Relaxed structures from a DFT study of these cases:
- bis(acetylacetonato)dicarbonylruthenium adsorbed on AlN(0001), with NH2 on three in four of the top Al atoms and NH3 on the rest
- the reaction Ru(acac)2(CO)2 → Ru(acac)2(CO)* + CO (Ru(acac)2(CO)2 = bis(acetylacetonato)dicarbonylruthenium) on AlN(0001), with NH2 on three in four of the top Al atoms and NH3 on the rest
- the reaction N-H* + Ru(acac)2(CO)2 → N-Ru(acac)(CO)2* + Hacac (Ru(acac)2(CO)2 = bis(acetylacetonato)dicarbonylruthenium) on AlN(0001), with NH2 on three in four of the top Al atoms and NH3 on the rest

They can include metastable forms and reference structures, such as a clean host or a free molecule. Learned potentials proposed many of the starting structures, and made any amorphous part.

A slab (Al48C7H42N60O4Ru), relaxed in r2SCAN+rVV10 with the first 57 atoms held:
162
Lattice="10.7517 0 0 -5.3759 9.3113 0 0 0 35" pbc="T T F"
H 1.787 0.009 6
H -0.886 1.552 6
H 1.786 3.095 6
H 7.163 3.113 6
H 4.49 4.656 6
H 1.787 6.216 6
H 7.163 6.199 6
H -0.885 7.759 6
H 1.787 9.303 6
N 7.169 0.002 7.022
N 4.48 1.552 7.023
N 9.854 1.552 7.022
N 1.793 3.106 7.022
N 7.169 3.103 7.022
N -0.896 4.656 7.023
N 4.478 4.656 7.022
N -3.583 6.209 7.023
N 1.793 6.206 7.022
N -0.897 7.76 7.023
N 4.48 7.759 7.023
N -3.583 9.31 7.023
Al 3.621 0.063 7.587
Al 0.896 1.552 7.617
Al 6.199 1.552 7.587
Al 3.62 3.04 7.587
Al -1.755 3.167 7.587
Al 0.823 4.656 7.587
Al 6.272 4.656 7.617
Al -1.755 6.144 7.587
Al 3.62 6.271 7.587
Al 0.896 7.76 7.617
Al 6.199 7.759 7.587
Al 3.621 9.248 7.587
N 3.584 0 9.482
N 8.96 0 9.482
N 0.896 1.552 9.482
N 6.272 1.552 9.482
N -1.792 3.104 9.482
N 3.584 3.104 9.482
N 0.896 4.656 9.482
N 6.272 4.656 9.482
N -1.792 6.208 9.482
N 3.584 6.208 9.482
N -4.48 7.759 9.482
N 0.896 7.759 9.482
Al 1.792 0 10.07
Al 7.168 0 10.07
Al -0.896 1.552 10.07
Al 4.48 1.552 10.07
Al 1.792 3.104 10.07
Al 7.168 3.104 10.07
Al -0.896 4.656 10.07
Al 4.48 4.656 10.07
Al -3.584 6.208 10.07
Al 1.792 6.208 10.07
Al -0.896 7.759 10.07
Al 4.48 7.759 10.07
N -0.889 1.552 11.946
N 7.164 3.108 11.946
N 7.167 6.202 11.947
N 4.476 7.757 11.947
N 1.788 9.307 11.95
N 1.792 0.005 11.95
N 4.479 1.55 11.958
N 1.79 3.102 11.954
N -0.892 4.66 11.958
N 4.48 4.654 11.954
N 1.791 6.211 11.955
N -0.891 7.76 11.953
Al 8.958 3.102 12.549
Al 6.268 7.759 12.54
Al 8.959 0.002 12.558
Al 0.897 1.555 12.58
Al 6.277 1.552 12.562
Al 3.58 3.103 12.572
Al 0.906 4.658 12.576
Al 6.269 4.655 12.574
Al -1.794 6.213 12.563
Al 3.582 6.207 12.573
Al 0.897 7.758 12.59
Al -1.791 9.307 12.567
N 8.965 0.005 14.43
N 6.277 1.557 14.441
N 8.956 3.107 14.42
N 6.268 7.757 14.409
N 0.901 1.545 14.463
N 3.581 3.092 14.458
N 0.905 4.659 14.465
N 6.269 4.663 14.454
N -1.804 6.212 14.451
N 3.591 6.208 14.457
N 0.896 7.759 14.47
N -1.797 9.302 14.459
Al 4.484 1.541 15.006
Al -0.897 4.652 14.978
Al 7.147 6.222 15.025
Al 4.491 7.763 15.023
Al -3.598 9.289 15.028
Al 7.179 0.005 15.067
Al 9.849 1.561 15.056
Al 1.79 3.096 15.105
Al 7.176 3.111 15.066
Al 4.476 4.647 15.071
Al 1.807 6.218 15.108
Al -0.89 7.751 15.096
N 7.11 0.04 16.925
N -0.871 1.549 16.905
N 4.663 1.557 16.939
N 1.682 3.169 16.946
N 7.228 3.257 16.92
N 4.542 4.538 16.915
N -0.95 4.653 16.916
N -3.621 6.309 16.928
N 1.914 6.301 16.946
N -0.781 7.649 16.932
N 4.524 7.933 16.92
N -3.651 9.212 16.918
H 4.351 8.948 17.039
H 5.528 1.001 17.148
H -0.039 2.04 17.233
H 4.84 2.531 17.208
H 6.339 3.665 17.216
H -1.861 4.245 17.208
H -0.834 5.623 17.245
H -2.673 6.496 17.244
H 1.319 0.762 17.266
H -0.19 4.069 17.276
H 1.738 4.123 17.288
H 6.966 5.375 17.295
H 3.687 7.475 17.279
H 0.008 8.179 17.288
H 1.854 8.394 17.256
H 7.863 0.543 17.377
H 9.123 2.012 17.386
H 3.712 4.179 17.37
H 4.845 5.354 17.43
H -2.735 9.198 17.357
H 7.297 2.407 17.465
H 2.625 5.807 17.462
H 1.099 6.444 17.526
H 3.931 1.239 17.576
H 2.121 2.578 17.645
H -1.498 7.787 17.636
Ru 6.159 7.757 18.228
O 2.825 1.266 19.12
O -2.68 7.685 19.151
C 5.482 9.083 19.346
C 5.386 6.509 19.353
O -0.298 0.558 20.078
O 4.891 5.763 20.082
C 2.965 1.103 20.347
C -2.433 7.901 20.405
H 3.424 3.17 20.684
H -1.438 6.066 20.796
C -2.306 9.144 20.994
C 2.993 2.33 21.227
H -3.149 6.048 21.18
C -2.245 6.66 21.232
H 1.959 2.588 21.478
H -2.114 9.159 22.059
H 3.53 2.168 22.161
H -2.013 6.873 22.274

A slab (Al48C7H42N60O4Ru), relaxed in r2SCAN+rVV10 with the first 57 atoms held:
162
Lattice="10.7517 0 0 -5.3759 9.3113 0 0 0 35" pbc="T T F"
H 1.787 0.009 6
H -0.886 1.552 6
H 1.786 3.095 6
H 7.163 3.113 6
H 4.49 4.656 6
H 1.787 6.216 6
H 7.163 6.199 6
H -0.885 7.759 6
H 1.787 9.303 6
N 7.169 0.002 7.022
N 4.48 1.552 7.023
N 9.854 1.552 7.022
N 1.793 3.106 7.022
N 7.169 3.103 7.022
N -0.896 4.656 7.023
N 4.478 4.656 7.022
N -3.583 6.209 7.023
N 1.793 6.206 7.022
N -0.897 7.76 7.023
N 4.48 7.759 7.023
N -3.583 9.31 7.023
Al 3.621 0.063 7.587
Al 0.896 1.552 7.617
Al 6.199 1.552 7.587
Al 3.62 3.041 7.587
Al -1.755 3.167 7.587
Al 0.823 4.656 7.587
Al 6.272 4.656 7.617
Al -1.755 6.144 7.587
Al 3.62 6.271 7.587
Al 0.896 7.76 7.617
Al 6.199 7.759 7.587
Al 3.621 9.248 7.587
N 3.584 0 9.482
N 8.96 0 9.482
N 0.896 1.552 9.482
N 6.272 1.552 9.482
N -1.792 3.104 9.482
N 3.584 3.104 9.482
N 0.896 4.656 9.482
N 6.272 4.656 9.482
N -1.792 6.207 9.482
N 3.584 6.207 9.482
N -4.48 7.759 9.482
N 0.896 7.759 9.482
Al 1.792 0 10.07
Al 7.168 0 10.07
Al -0.896 1.552 10.07
Al 4.48 1.552 10.07
Al 1.792 3.104 10.07
Al 7.168 3.104 10.07
Al -0.896 4.656 10.07
Al 4.48 4.656 10.07
Al -3.584 6.207 10.07
Al 1.792 6.207 10.07
Al -0.896 7.759 10.07
Al 4.48 7.759 10.07
N 1.791 0.004 11.949
N -0.895 1.548 11.95
N 1.79 3.099 11.945
N 1.791 6.214 11.948
N 4.483 1.554 11.958
N 7.167 3.109 11.951
N -0.901 4.655 11.95
N 4.486 4.657 11.952
N 7.165 6.206 11.954
N -0.891 7.758 11.951
N 4.481 7.757 11.96
N 1.787 9.308 11.951
Al 0.894 4.657 12.539
Al 8.952 -0.001 12.565
Al 0.894 1.55 12.572
Al 6.282 1.555 12.569
Al 3.583 3.11 12.557
Al 8.959 3.099 12.566
Al 6.275 4.656 12.589
Al -1.794 6.21 12.57
Al 3.581 6.202 12.564
Al -4.473 7.762 12.571
Al 0.895 7.76 12.586
Al -1.792 9.307 12.56
N 3.59 0.002 14.438
N 0.893 1.559 14.449
N -1.782 3.091 14.446
N 3.574 3.112 14.439
N 0.897 4.654 14.407
N 3.57 9.3 14.446
N 6.284 1.561 14.452
N 6.276 4.658 14.469
N -1.79 6.205 14.451
N 3.573 6.198 14.455
N 0.897 7.749 14.469
N -4.475 7.774 14.457
Al 4.486 1.558 14.972
Al 1.776 3.117 15.019
Al -0.879 4.641 15.006
Al 4.472 7.752 14.987
Al 1.804 0.023 15.083
Al 9.854 1.531 15.063
Al 7.187 3.116 15.095
Al 4.484 4.653 15.086
Al -3.58 6.214 15.086
Al 1.783 6.18 15.052
Al -0.903 7.759 15.083
Al 1.78 9.305 15.094
N 7.013 0.067 16.933
N 1.964 0.181 16.92
N 9.946 1.363 16.899
N 4.5 1.652 16.904
N 1.783 3.187 16.919
N 7.314 3.219 16.933
N 4.58 4.558 16.925
N -0.866 4.714 16.908
N 1.621 6.098 16.939
N 7.066 6.282 16.933
N -0.83 7.739 16.923
N 4.613 7.786 16.91
H -1.12 5.691 17.055
H 0.905 6.815 17.106
H 5.417 7.177 17.147
H 4.849 8.765 17.135
H 3.607 1.282 17.248
H 1.689 2.218 17.229
H 4.617 2.651 17.174
H 2.727 3.427 17.214
H -1.689 4.193 17.217
H 5.397 5.077 17.239
H 7.182 0.99 17.314
H 5.273 1.079 17.257
H 9.118 1.065 17.397
H -0.384 2.115 17.426
H 7.977 2.657 17.445
H -3.41 7.123 17.418
H -0.182 8.377 17.372
H -2.719 8.923 17.384
H 1.145 0.287 17.504
H 6.513 3.413 17.517
H 7.384 5.472 17.451
H 2.394 6.367 17.544
H 3.848 4.833 17.572
H -1.541 7.457 17.577
H 3.855 7.549 17.552
H 1.999 8.711 17.605
Ru 0.765 4.569 18.229
O 2.66 4.689 19.144
O 2.908 7.505 19.133
C 0.029 3.28 19.332
C 0.038 5.858 19.357
O -0.452 2.515 20.053
O -0.41 6.631 20.081
C 3.323 7.303 20.295
C 2.928 4.835 20.395
H 4.627 8.971 20.539
H 3.153 2.739 20.744
C 3.35 6.034 20.945
C 3.8 8.503 21.078
H 2.999 9.244 21.118
C 2.784 3.621 21.27
H 1.725 3.449 21.483
H 3.659 6.022 21.982
H 4.122 8.261 22.089
H 3.304 3.732 22.22

A slab (Al48C7H42N60O4Ru), relaxed in r2SCAN+rVV10 with the first 57 atoms held:
162
Lattice="10.7517 0 0 -5.3759 9.3113 0 0 0 35" pbc="T T F"
H 1.787 0.009 6
H -0.886 1.552 6
H 1.786 3.095 6
H 7.163 3.113 6
H 4.49 4.656 6
H 1.787 6.216 6
H 7.163 6.199 6
H -0.885 7.759 6
H 1.787 9.303 6
N 7.169 0.002 7.022
N 4.48 1.552 7.023
N 9.854 1.552 7.022
N 1.793 3.106 7.022
N 7.169 3.103 7.022
N -0.896 4.656 7.023
N 4.478 4.656 7.022
N -3.583 6.209 7.023
N 1.793 6.206 7.022
N -0.897 7.76 7.023
N 4.48 7.759 7.023
N -3.583 9.31 7.023
Al 3.621 0.063 7.587
Al 0.896 1.552 7.617
Al 6.199 1.552 7.587
Al 3.62 3.04 7.587
Al -1.755 3.167 7.587
Al 0.823 4.656 7.587
Al 6.272 4.656 7.617
Al -1.755 6.144 7.587
Al 3.62 6.271 7.587
Al 0.896 7.76 7.617
Al 6.199 7.759 7.587
Al 3.621 9.248 7.587
N 3.584 0 9.482
N 8.96 0 9.482
N 0.896 1.552 9.482
N 6.272 1.552 9.482
N -1.792 3.104 9.482
N 3.584 3.104 9.482
N 0.896 4.656 9.482
N 6.272 4.656 9.482
N -1.792 6.208 9.482
N 3.584 6.208 9.482
N -4.48 7.759 9.482
N 0.896 7.759 9.482
Al 1.792 0 10.07
Al 7.168 0 10.07
Al -0.896 1.552 10.07
Al 4.48 1.552 10.07
Al 1.792 3.104 10.07
Al 7.168 3.104 10.07
Al -0.896 4.656 10.07
Al 4.48 4.656 10.07
Al -3.584 6.208 10.07
Al 1.792 6.208 10.07
Al -0.896 7.759 10.07
Al 4.48 7.759 10.07
N 1.791 0.003 11.949
N 1.79 3.099 11.944
N -0.902 4.655 11.949
N 1.791 6.214 11.948
N 9.857 1.548 11.95
N 4.483 1.554 11.957
N 7.168 3.109 11.951
N 4.486 4.657 11.952
N 7.165 6.207 11.954
N -0.891 7.758 11.951
N 4.481 7.758 11.96
N 1.787 9.308 11.951
Al 0.894 4.657 12.536
Al 8.953 -0.001 12.566
Al 0.894 1.549 12.571
Al 6.282 1.556 12.57
Al 3.583 3.109 12.556
Al 8.959 3.099 12.567
Al 6.276 4.657 12.588
Al -1.794 6.21 12.57
Al 3.582 6.203 12.563
Al -4.474 7.763 12.572
Al 0.895 7.761 12.585
Al -1.792 9.307 12.56
N 3.59 0.001 14.439
N 0.893 1.558 14.448
N -1.781 3.092 14.447
N 3.574 3.111 14.438
N 0.896 4.653 14.403
N 3.57 9.3 14.448
N 6.284 1.562 14.453
N 6.277 4.659 14.468
N -1.79 6.204 14.452
N 3.575 6.199 14.453
N 0.897 7.75 14.468
N -4.477 7.775 14.459
Al 4.485 1.558 14.972
Al 1.776 3.117 15.016
Al -0.878 4.642 15.009
Al 1.783 6.178 15.041
Al 4.471 7.752 14.992
Al 1.804 0.023 15.084
Al 9.855 1.532 15.063
Al 7.188 3.118 15.095
Al 4.485 4.652 15.084
Al -3.581 6.215 15.087
Al -0.902 7.758 15.084
Al 1.78 9.306 15.095
N 7.012 0.074 16.934
N 1.962 0.179 16.92
N 9.943 1.363 16.9
N 4.498 1.652 16.905
N 1.776 3.185 16.915
N 7.32 3.225 16.932
N 4.591 4.556 16.919
N -0.853 4.723 16.914
N 1.641 6.092 16.925
N 7.061 6.289 16.933
N -0.828 7.735 16.924
N 4.599 7.786 16.922
H -1.096 5.705 17.055
H 0.951 6.827 17.114
H 4.831 8.766 17.15
H 1.667 2.218 17.225
H 4.624 2.65 17.172
H 2.721 3.409 17.219
H -1.678 4.21 17.23
H 5.402 5.086 17.23
H 5.403 7.178 17.164
H 7.172 1.001 17.309
H 5.267 1.075 17.258
H 3.603 1.29 17.252
H 9.104 1.07 17.384
H -0.392 2.114 17.433
H 7.985 2.668 17.447
H -3.419 7.137 17.408
H -0.179 8.371 17.374
H -2.715 8.929 17.384
H 1.146 0.282 17.507
H 6.518 3.423 17.515
H 7.39 5.488 17.456
H 2.434 6.335 17.513
H 3.862 4.796 17.583
H -1.545 7.461 17.575
H 3.834 7.543 17.551
H 1.987 8.724 17.618
Ru 0.784 4.583 18.227
O 2.694 4.587 19.143
O 2.78 7.473 19.131
C 0.05 3.3 19.341
C 0.072 5.884 19.351
O -0.427 2.534 20.063
O -0.371 6.664 20.072
C 2.939 4.788 20.396
C 2.975 7.3 20.351
H 8.932 0.024 20.686
H 3.914 2.941 20.777
C 3.084 6.028 20.99
H 2.204 2.939 21.165
C 3.115 3.542 21.218
C 3.068 8.526 21.228
H 2.05 8.852 21.461
H 3.297 6.037 22.051
H 3.584 8.337 22.168
H 3.35 3.747 22.26

A slab (Al48C12H50N60O6Ru), relaxed in r2SCAN+rVV10 with the first 57 atoms held:
177
Lattice="10.7517 0 0 -5.3759 9.3113 0 0 0 35" pbc="T T F"
H 1.787 0.009 6
H -0.886 1.552 6
H 1.786 3.095 6
H 7.163 3.113 6
H 4.49 4.656 6
H 1.787 6.216 6
H 7.163 6.199 6
H -0.885 7.759 6
H 1.787 9.303 6
N 7.169 0.002 7.022
N 4.48 1.552 7.023
N 9.854 1.552 7.022
N 1.793 3.106 7.022
N 7.169 3.103 7.022
N -0.896 4.656 7.023
N 4.478 4.656 7.022
N -3.583 6.209 7.023
N 1.793 6.206 7.022
N -0.897 7.76 7.023
N 4.48 7.759 7.023
N -3.583 9.31 7.023
Al 3.621 0.063 7.587
Al 0.896 1.552 7.617
Al 6.199 1.552 7.587
Al 3.62 3.041 7.587
Al -1.755 3.167 7.587
Al 0.823 4.656 7.587
Al 6.272 4.656 7.617
Al -1.755 6.144 7.587
Al 3.62 6.271 7.587
Al 0.896 7.76 7.617
Al 6.199 7.759 7.587
Al 3.621 9.248 7.587
N 3.584 0 9.482
N 8.96 0 9.482
N 0.896 1.552 9.482
N 6.272 1.552 9.482
N -1.792 3.104 9.482
N 3.584 3.104 9.482
N 0.896 4.656 9.482
N 6.272 4.656 9.482
N -1.792 6.207 9.482
N 3.584 6.207 9.482
N -4.48 7.759 9.482
N 0.896 7.759 9.482
Al 1.792 0 10.07
Al 7.168 0 10.07
Al -0.896 1.552 10.07
Al 4.48 1.552 10.07
Al 1.792 3.104 10.07
Al 7.168 3.104 10.07
Al -0.896 4.656 10.07
Al 4.48 4.656 10.07
Al -3.584 6.207 10.07
Al 1.792 6.207 10.07
Al -0.896 7.759 10.07
Al 4.48 7.759 10.07
N 1.791 0.007 11.946
N 7.162 6.204 11.946
N -0.889 7.758 11.946
N -0.892 1.548 11.951
N 4.48 1.553 11.96
N 1.787 3.103 11.951
N 7.167 3.108 11.951
N -0.895 4.655 11.957
N 4.483 4.651 11.951
N 1.794 6.214 11.95
N 4.478 7.759 11.958
N 1.787 9.31 11.953
Al 8.953 0.003 12.567
Al 0.896 1.553 12.582
Al 6.278 1.556 12.569
Al 3.576 3.107 12.567
Al 8.959 3.096 12.563
Al 0.904 4.662 12.562
Al 6.27 4.654 12.583
Al -1.798 6.213 12.552
Al 3.586 6.199 12.567
Al -4.474 7.764 12.554
Al 0.897 7.76 12.584
Al -1.793 9.304 12.557
N -1.785 3.095 14.445
N 0.903 4.677 14.443
N -1.805 6.213 14.427
N -4.47 7.771 14.429
N -1.79 9.298 14.434
N 0.896 1.553 14.46
N 6.275 1.565 14.455
N 3.565 3.099 14.452
N 6.27 4.655 14.462
N 3.598 6.192 14.452
N 0.896 7.76 14.464
N 3.571 9.308 14.451
Al 4.474 1.545 14.973
Al -0.898 4.663 14.955
Al 4.489 7.758 14.97
Al 1.8 0.005 15.072
Al 7.155 0.005 15.093
Al 9.857 1.54 15.084
Al 1.767 3.113 15.078
Al 7.18 3.116 15.088
Al 4.485 4.63 15.089
Al 1.81 6.224 15.083
Al 7.158 6.216 15.06
Al -0.898 7.748 15.07
N 7.008 0.044 16.938
N 1.866 0.113 16.935
N 9.888 1.397 16.924
N 4.428 1.458 16.901
N 1.57 3.162 16.918
N 7.313 3.224 16.937
N 4.541 4.439 16.93
N -0.924 4.735 16.88
N 7.031 6.223 16.921
N 1.957 6.353 16.926
N -0.843 7.625 16.933
N 4.582 7.743 16.899
H 0.996 0.558 17.23
H 5.213 0.869 17.21
H 3.523 1.023 17.179
H -0.138 4.179 17.234
H -1.818 4.336 17.194
H 7.089 5.25 17.223
H -0.858 5.739 17.15
H 5.416 7.178 17.169
H -0.017 8.135 17.245
H 4.695 8.71 17.22
H 4.525 2.401 17.285
H 3.714 7.35 17.272
H 7.197 0.895 17.446
H 9.086 1.072 17.44
H 7.967 2.607 17.397
H 1.825 4.012 17.401
H 3.705 4.167 17.428
H 2.61 5.732 17.383
H -2.961 6.682 17.407
H -1.604 8.068 17.435
H -3.493 8.55 17.447
H -0.349 2.082 17.461
H 1.885 2.374 17.466
H 6.45 3.284 17.464
H 5.07 5.084 17.501
H 1.136 6.458 17.508
H 1.978 8.557 17.456
H -2.65 5.103 19.344
H -1.307 6.257 19.313
O 2.974 2.209 19.639
O 4.485 9.302 19.756
C -1.983 5.708 19.966
C 2.447 1.377 20.228
C 0.107 0.038 20.318
O -2.808 7.865 20.341
H -1.425 5.026 20.607
C -2.8 6.67 20.778
Ru 1.662 0.105 21.331
C -3.483 6.173 21.899
H 7.375 5.113 22.085
O 3.357 0.027 22.513
O 0.834 1.571 22.511
C 6.469 6.892 22.786
O -4.506 8.146 22.753
C 3.561 0.774 23.52
H 5.682 0.878 23.51
C 1.41 2.061 23.533
H 0.278 3.865 23.553
H 4.705 6.283 23.802
H 6.034 5.112 23.939
C 5.785 6.17 23.913
C 2.682 1.74 24.025
C 4.888 0.564 24.192
C 0.586 3.09 24.256
H -0.344 8.81 24.378
H -0.324 2.615 24.629
H 3.009 2.282 24.901
H 6.06 6.638 24.86
H 4.977 1.118 25.124
H 1.122 3.542 25.086
